Relaxed structures: Cs2MgSnTe4

In Cs2MgSnTe4, every Sn atom was replaced by Si, Ti or Pb. Each began in the structure of Cs2MgSnTe4, and the atoms and the lattice relaxed within its symmetry.

Cs2MgSnTe4 (I-42m), relaxed in TPSS (VASP):
{"group": "I-42m", "cell": {"a": 9.274, "c": 7.544}, "sites": [["Cs", "4c", 0, 0.5, 0], ["Mg", "2a", 0, 0, 0], ["Sn", "2b", 0, 0, 0.5], ["Te", "8i", 0.1616, 0.1616, 0.742]]}

Cs2MgSnTe4 (I-42m), relaxed in rMS-RPBEl (VASP):
{"group": "I-42m", "cell": {"a": 9.629, "c": 7.675}, "sites": [["Cs", "4c", 0, 0.5, 0], ["Mg", "2a", 0, 0, 0], ["Sn", "2b", 0, 0, 0.5], ["Te", "8i", 0.1542, 0.1542, 0.74]]}

Cs2MgSnTe4 (I-42m), relaxed in LDA (CP2K):
{"group": "I-42m", "cell": {"a": 8.929, "c": 7.347}, "sites": [["Cs", "4c", 0, 0.5, 0], ["Mg", "2a", 0, 0, 0], ["Sn", "2b", 0, 0, 0.5], ["Te", "8i", 0.1673, 0.1673, 0.7408]]}

Cs2MgSiTe4 (I-42m), relaxed in PBEsol (our DFT code):
{"group": "I-42m", "cell": {"a": 8.987, "c": 7.213}, "sites": [["Cs", "4c", 0, 0.5, 0], ["Mg", "2a", 0, 0, 0], ["Si", "2b", 0, 0, 0.5], ["Te", "8i", 0.1563, 0.1563, 0.7203]]}

Cs2MgSiTe4 (I-42m), relaxed in TPSS (VASP):
{"group": "I-42m", "cell": {"a": 9.219, "c": 7.355}, "sites": [["Cs", "4c", 0, 0.5, 0], ["Mg", "2a", 0, 0, 0], ["Si", "2b", 0, 0, 0.5], ["Te", "8i", 0.1523, 0.1523, 0.7197]]}

Cs2MgSiTe4 (I-42m), relaxed in rMS-RPBEl (VASP):
{"group": "I-42m", "cell": {"a": 9.552, "c": 7.473}, "sites": [["Cs", "4c", 0, 0.5, 0], ["Mg", "2a", 0, 0, 0], ["Si", "2b", 0, 0, 0.5], ["Te", "8i", 0.1459, 0.1459, 0.7177]]}

Cs2MgSiTe4 (I-42m), relaxed in LDA (CP2K):
{"group": "I-42m", "cell": {"a": 8.876, "c": 7.179}, "sites": [["Cs", "4c", 0, 0.5, 0], ["Mg", "2a", 0, 0, 0], ["Si", "2b", 0, 0, 0.5], ["Te", "8i", 0.1582, 0.1582, 0.7204]]}

Cs2MgTiTe4 (I-42m), relaxed in PBEsol (our DFT code):
{"group": "I-42m", "cell": {"a": 9.078, "c": 7.143}, "sites": [["Cs", "4c", 0, 0.5, 0], ["Mg", "2a", 0, 0, 0], ["Te", "8i", 0.1605, 0.1605, 0.7274], ["Ti", "2b", 0, 0, 0.5]]}

Cs2MgTiTe4 (I-42m), relaxed in TPSS (VASP):
{"group": "I-42m", "cell": {"a": 9.278, "c": 7.3}, "sites": [["Cs", "4c", 0, 0.5, 0], ["Mg", "2a", 0, 0, 0], ["Te", "8i", 0.1571, 0.1571, 0.7282], ["Ti", "2b", 0, 0, 0.5]]}

Cs2MgTiTe4 (I-42m), relaxed in rMS-RPBEl (VASP):
{"group": "I-42m", "cell": {"a": 9.6, "c": 7.441}, "sites": [["Cs", "4c", 0, 0.5, 0], ["Mg", "2a", 0, 0, 0], ["Te", "8i", 0.1508, 0.1508, 0.728], ["Ti", "2b", 0, 0, 0.5]]}

Cs2MgTiTe4 (I-42m), relaxed in LDA (CP2K):
{"group": "I-42m", "cell": {"a": 8.961, "c": 7.096}, "sites": [["Cs", "4c", 0, 0.5, 0], ["Mg", "2a", 0, 0, 0], ["Te", "8i", 0.1623, 0.1623, 0.7263], ["Ti", "2b", 0, 0, 0.5]]}

Cs2MgPbTe4 (I-42m), relaxed in PBEsol (our DFT code):
{"group": "I-42m", "cell": {"a": 9.05, "c": 7.442}, "sites": [["Cs", "4c", 0, 0.5, 0], ["Mg", "2a", 0, 0, 0], ["Pb", "2b", 0, 0, 0.5], ["Te", "8i", 0.1697, 0.1697, 0.751]]}

Cs2MgPbTe4 (I-42m), relaxed in TPSS (VASP):
{"group": "I-42m", "cell": {"a": 9.282, "c": 7.615}, "sites": [["Cs", "4c", 0, 0.5, 0], ["Mg", "2a", 0, 0, 0], ["Pb", "2b", 0, 0, 0.5], ["Te", "8i", 0.1654, 0.1654, 0.7512]]}

Cs2MgPbTe4 (I-42m), relaxed in rMS-RPBEl (VASP):
{"group": "I-42m", "cell": {"a": 9.64, "c": 7.759}, "sites": [["Cs", "4c", 0, 0.5, 0], ["Mg", "2a", 0, 0, 0], ["Pb", "2b", 0, 0, 0.5], ["Te", "8i", 0.1569, 0.1569, 0.7481]]}

Cs2MgPbTe4 (I-42m), relaxed in LDA (CP2K):
{"group": "I-42m", "cell": {"a": 8.931, "c": 7.385}, "sites": [["Cs", "4c", 0, 0.5, 0], ["Mg", "2a", 0, 0, 0], ["Pb", "2b", 0, 0, 0.5], ["Te", "8i", 0.1705, 0.1705, 0.7473]]}
